Relaxed structures: P63/mmc MoSe2(0001) on Fm-3m SrTe(100)

12 cells of MoSe2(0001) on 5 of SrTe(100), with [11-20] along [001]; the film is strained by +0.9% and −2.9% in the plane and +0.8% along its normal. The learned potential PET-MAD placed the film on the substrate, for up to three pairs of terminations. DFT then relaxed up to 6 Å on each side of the interface, with the rest of the substrate held and the rest of the film rigid, and the same atoms of each slab alone.

The interface (48 Mo, 96 Se, 30 Sr and 30 Te atoms), relaxed in r2SCAN+rVV10:
204
Lattice="4.723 4.723 0 -14.169 9.446 0 0 0 57.6" pbc="T T F"
Te 0.004 0.004 7.14
Te -4.719 4.727 7.14
Te 0.004 4.727 7.14
Te -9.442 9.45 7.14
Te -4.719 9.45 7.14
Sr -2.355 2.364 7.266
Sr -7.078 7.087 7.266
Sr -2.355 7.087 7.266
Sr -11.801 11.81 7.266
Sr -7.078 11.81 7.266
Sr 0.007 0.005 10.481
Te -2.358 2.365 10.524
Te 2.365 2.365 10.524
Sr -4.716 4.728 10.481
Sr 0.007 4.728 10.481
Te -7.081 7.089 10.524
Te -2.358 7.089 10.524
Sr -9.439 9.45 10.481
Sr -4.716 9.45 10.481
Te -7.081 11.812 10.524
Te 0 0 13.831
Sr -2.361 2.361 13.831
Sr 2.361 2.361 13.831
Te -4.723 4.723 13.831
Te 0 4.723 13.831
Sr -7.084 7.085 13.831
Sr -2.362 7.085 13.831
Te -9.446 9.446 13.831
Te -4.723 9.446 13.831
Sr -7.085 11.808 13.831
Sr 0 0 17.171
Te -2.361 2.361 17.171
Te 2.361 2.361 17.171
Sr -4.723 4.723 17.171
Sr 0 4.723 17.171
Te -7.084 7.085 17.171
Te -2.362 7.085 17.171
Sr -9.446 9.446 17.171
Sr -4.723 9.446 17.171
Te -7.085 11.808 17.171
Sr -2.36 2.358 20.504
Te -4.725 4.716 20.498
Te 0.001 4.72 20.498
Sr -7.086 7.082 20.512
Sr -2.366 7.08 20.503
Te -9.446 9.442 20.51
Te -4.724 9.443 20.508
Sr -11.807 11.798 20.506
Sr -7.084 11.803 20.513
Te -9.449 14.162 20.502
Te -2.354 2.36 23.828
Sr -4.719 4.719 23.797
Sr -0.006 4.712 23.794
Te -7.084 7.081 23.839
Te -2.373 7.074 23.823
Sr -9.444 9.437 23.824
Sr -4.726 9.436 23.821
Te -11.81 11.787 23.831
Te -7.082 11.803 23.844
Sr -9.447 14.164 23.804
Se 0.041 1.004 27.285
Se 2.418 3.386 27.311
Se -0.726 4.166 27.298
Se -3.886 4.93 27.288
Se -7.022 5.703 27.293
Se 1.615 6.5 27.33
Se -1.497 7.3 27.326
Se -4.659 8.088 27.266
Se -7.818 8.881 27.256
Se -10.962 9.669 27.267
Se -5.444 11.226 27.269
Se -8.622 12.025 27.274
Mo -6.498 7.551 28.927
Mo -9.64 8.338 28.934
Mo -12.79 9.122 28.939
Mo -7.282 10.705 28.93
Mo 0.595 2.831 28.959
Mo -2.559 3.611 28.962
Mo -5.707 4.403 28.984
Mo 2.95 5.193 28.988
Mo -0.198 5.979 29.004
Mo -3.342 6.769 28.951
Mo -4.13 9.911 28.955
Mo -10.433 11.49 28.957
Se 0.074 0.997 30.625
Se 2.419 3.355 30.64
Se -0.734 4.135 30.639
Se -3.873 4.947 30.629
Se -7.036 5.743 30.625
Se -4.68 8.086 30.609
Se -7.815 8.878 30.597
Se -10.961 9.651 30.608
Se -5.459 11.239 30.606
Se -8.597 12.02 30.61
Se 1.635 6.521 30.657
Se -1.535 7.305 30.652
Se 0.61 2.811 33.886
Se -2.538 3.599 33.886
Se -5.687 4.386 33.886
Se 2.972 5.173 33.886
Se -0.177 5.96 33.886
Se -3.326 6.747 33.886
Se -6.474 7.534 33.886
Se -9.623 8.322 33.886
Se -12.772 9.109 33.886
Se -4.113 9.896 33.886
Se -7.261 10.683 33.886
Se -10.41 11.47 33.886
Mo 0.077 0.984 35.556
Mo 2.438 3.345 35.556
Mo -0.711 4.132 35.556
Mo -3.859 4.92 35.556
Mo -7.008 5.707 35.556
Mo 1.651 6.494 35.556
Mo -1.498 7.281 35.556
Mo -4.646 8.068 35.556
Mo -7.795 8.855 35.556
Mo -10.944 9.643 35.556
Mo -5.434 11.217 35.556
Mo -8.582 12.004 35.556
Se 0.61 2.811 37.225
Se -2.538 3.598 37.225
Se -5.687 4.385 37.225
Se 2.972 5.173 37.225
Se -0.177 5.96 37.225
Se -3.326 6.747 37.225
Se -6.474 7.534 37.225
Se -9.623 8.321 37.225
Se -12.771 9.108 37.225
Se -4.113 9.896 37.225
Se -7.261 10.683 37.225
Se -10.41 11.47 37.225
Se 0.085 0.975 40.502
Se 2.447 3.336 40.502
Se -0.702 4.123 40.502
Se -3.85 4.911 40.502
Se -6.999 5.698 40.502
Se 1.66 6.485 40.502
Se -1.489 7.272 40.502
Se -4.638 8.059 40.502
Se -7.786 8.847 40.502
Se -10.935 9.634 40.502
Se -5.425 11.208 40.502
Se -8.573 11.995 40.502
Mo 0.618 2.801 42.171
Mo -2.53 3.589 42.171
Mo -5.679 4.376 42.171
Mo 2.98 5.163 42.171
Mo -0.169 5.95 42.171
Mo -3.317 6.737 42.171
Mo -6.466 7.525 42.171
Mo -9.615 8.312 42.171
Mo -12.763 9.099 42.171
Mo -4.105 9.886 42.171
Mo -7.253 10.673 42.171
Mo -10.402 11.46 42.171
Se 0.085 0.975 43.839
Se 2.447 3.337 43.839
Se -0.702 4.124 43.839
Se -3.851 4.911 43.839
Se -6.999 5.698 43.839
Se 1.659 6.485 43.839
Se -1.489 7.273 43.839
Se -4.638 8.06 43.839
Se -7.787 8.847 43.839
Se -10.935 9.634 43.839
Se -5.425 11.208 43.839
Se -8.574 11.996 43.839
Se 0.61 2.815 47.133
Se -2.538 3.602 47.133
Se -5.687 4.389 47.133
Se 2.972 5.177 47.133
Se -0.177 5.964 47.133
Se -3.325 6.751 47.133
Se -6.474 7.538 47.133
Se -9.623 8.325 47.133
Se -12.771 9.112 47.133
Se -4.113 9.9 47.133
Se -7.261 10.687 47.133
Se -10.41 11.474 47.133
Mo 0.076 0.989 48.793
Mo 2.437 3.351 48.793
Mo -0.711 4.138 48.793
Mo -3.86 4.925 48.793
Mo -7.009 5.712 48.793
Mo 1.65 6.499 48.793
Mo -1.498 7.287 48.793
Mo -4.647 8.074 48.793
Mo -7.796 8.861 48.793
Mo -10.944 9.648 48.793
Mo -5.434 11.222 48.793
Mo -8.583 12.01 48.793
Se 0.612 2.816 50.459
Se -2.537 3.604 50.459
Se -5.685 4.391 50.459
Se 2.974 5.178 50.459
Se -0.175 5.965 50.459
Se -3.324 6.752 50.459
Se -6.472 7.539 50.459
Se -9.621 8.327 50.459
Se -12.77 9.114 50.459
Se -4.111 9.901 50.459
Se -7.26 10.688 50.459
Se -10.408 11.475 50.459

The strained slab of P63/mmc MoSe2(0001) alone (48 Mo and 96 Se atoms), relaxed in r2SCAN+rVV10:
144
Lattice="4.723 4.723 0 -14.169 9.446 0 0 0 38.4" pbc="T T F"
Se 0.043 0.998 7.614
Se 2.404 3.359 7.614
Se -0.744 4.146 7.614
Se -3.893 4.933 7.614
Se -7.042 5.721 7.614
Se 1.617 6.508 7.614
Se -1.531 7.295 7.614
Se -4.68 8.082 7.614
Se -7.829 8.869 7.614
Se -10.977 9.656 7.614
Se -5.467 11.231 7.614
Se -8.616 12.018 7.614
Mo 0.578 2.825 9.281
Mo -2.571 3.612 9.281
Mo -5.72 4.399 9.281
Mo 2.939 5.186 9.281
Mo -0.21 5.973 9.281
Mo -3.358 6.76 9.281
Mo -6.507 7.548 9.281
Mo -9.655 8.335 9.281
Mo -12.804 9.122 9.281
Mo -4.145 9.909 9.281
Mo -7.294 10.696 9.281
Mo -10.443 11.483 9.281
Se 0.043 0.998 10.949
Se 2.404 3.359 10.949
Se -0.745 4.146 10.949
Se -3.893 4.934 10.949
Se -7.042 5.721 10.949
Se 1.617 6.508 10.949
Se -1.532 7.295 10.949
Se -4.68 8.082 10.949
Se -7.829 8.869 10.949
Se -10.978 9.657 10.949
Se -5.468 11.231 10.949
Se -8.616 12.018 10.949
Se 0.564 2.836 14.225
Se -2.585 3.623 14.225
Se -5.733 4.411 14.225
Se 2.925 5.198 14.225
Se -0.223 5.985 14.225
Se -3.372 6.772 14.225
Se -6.521 7.559 14.225
Se -9.669 8.347 14.225
Se -12.818 9.134 14.225
Se -4.159 9.921 14.225
Se -7.308 10.708 14.225
Se -10.457 11.495 14.225
Mo 0.03 1.009 15.894
Mo 2.392 3.37 15.894
Mo -0.757 4.157 15.894
Mo -3.906 4.945 15.894
Mo -7.054 5.732 15.894
Mo 1.605 6.519 15.894
Mo -1.544 7.306 15.894
Mo -4.693 8.093 15.894
Mo -7.841 8.88 15.894
Mo -10.99 9.668 15.894
Mo -5.48 11.242 15.894
Mo -8.629 12.029 15.894
Se 0.564 2.836 17.564
Se -2.585 3.623 17.564
Se -5.733 4.41 17.564
Se 2.925 5.197 17.564
Se -0.223 5.985 17.564
Se -3.372 6.772 17.564
Se -6.521 7.559 17.564
Se -9.669 8.346 17.564
Se -12.818 9.133 17.564
Se -4.159 9.921 17.564
Se -7.308 10.708 17.564
Se -10.456 11.495 17.564
Se 0.039 1 20.84
Se 2.401 3.361 20.84
Se -0.748 4.149 20.84
Se -3.897 4.936 20.84
Se -7.046 5.723 20.84
Se 1.613 6.51 20.84
Se -1.535 7.297 20.84
Se -4.684 8.084 20.84
Se -7.833 8.871 20.84
Se -10.981 9.659 20.84
Se -5.471 11.233 20.84
Se -8.62 12.02 20.84
Mo 0.572 2.826 22.509
Mo -2.577 3.614 22.509
Mo -5.725 4.401 22.509
Mo 2.933 5.188 22.509
Mo -0.215 5.975 22.509
Mo -3.364 6.762 22.509
Mo -6.512 7.55 22.509
Mo -9.661 8.337 22.509
Mo -12.81 9.124 22.509
Mo -4.151 9.911 22.509
Mo -7.3 10.698 22.509
Mo -10.448 11.485 22.509
Se 0.039 1 24.178
Se 2.4 3.362 24.178
Se -0.749 4.149 24.178
Se -3.897 4.936 24.178
Se -7.046 5.723 24.178
Se 1.613 6.51 24.178
Se -1.536 7.298 24.178
Se -4.684 8.085 24.178
Se -7.833 8.872 24.178
Se -10.982 9.659 24.178
Se -5.471 11.233 24.178
Se -8.62 12.021 24.178
Se 0.564 2.84 27.472
Se -2.585 3.627 27.472
Se -5.733 4.414 27.472
Se 2.925 5.202 27.472
Se -0.223 5.989 27.472
Se -3.372 6.776 27.472
Se -6.521 7.563 27.472
Se -9.669 8.35 27.472
Se -12.818 9.137 27.472
Se -4.159 9.925 27.472
Se -7.308 10.712 27.472
Se -10.456 11.499 27.472
Mo 0.029 1.014 29.132
Mo 2.391 3.376 29.132
Mo -0.758 4.163 29.132
Mo -3.906 4.95 29.132
Mo -7.055 5.737 29.132
Mo 1.604 6.524 29.132
Mo -1.545 7.312 29.132
Mo -4.693 8.099 29.132
Mo -7.842 8.886 29.132
Mo -10.991 9.673 29.132
Mo -5.481 11.247 29.132
Mo -8.629 12.035 29.132
Se 0.566 2.841 30.798
Se -2.583 3.629 30.798
Se -5.732 4.416 30.798
Se 2.927 5.203 30.798
Se -0.221 5.99 30.798
Se -3.37 6.777 30.798
Se -6.519 7.564 30.798
Se -9.668 8.352 30.798
Se -12.816 9.139 30.798
Se -4.157 9.926 30.798
Se -7.306 10.713 30.798
Se -10.455 11.5 30.798
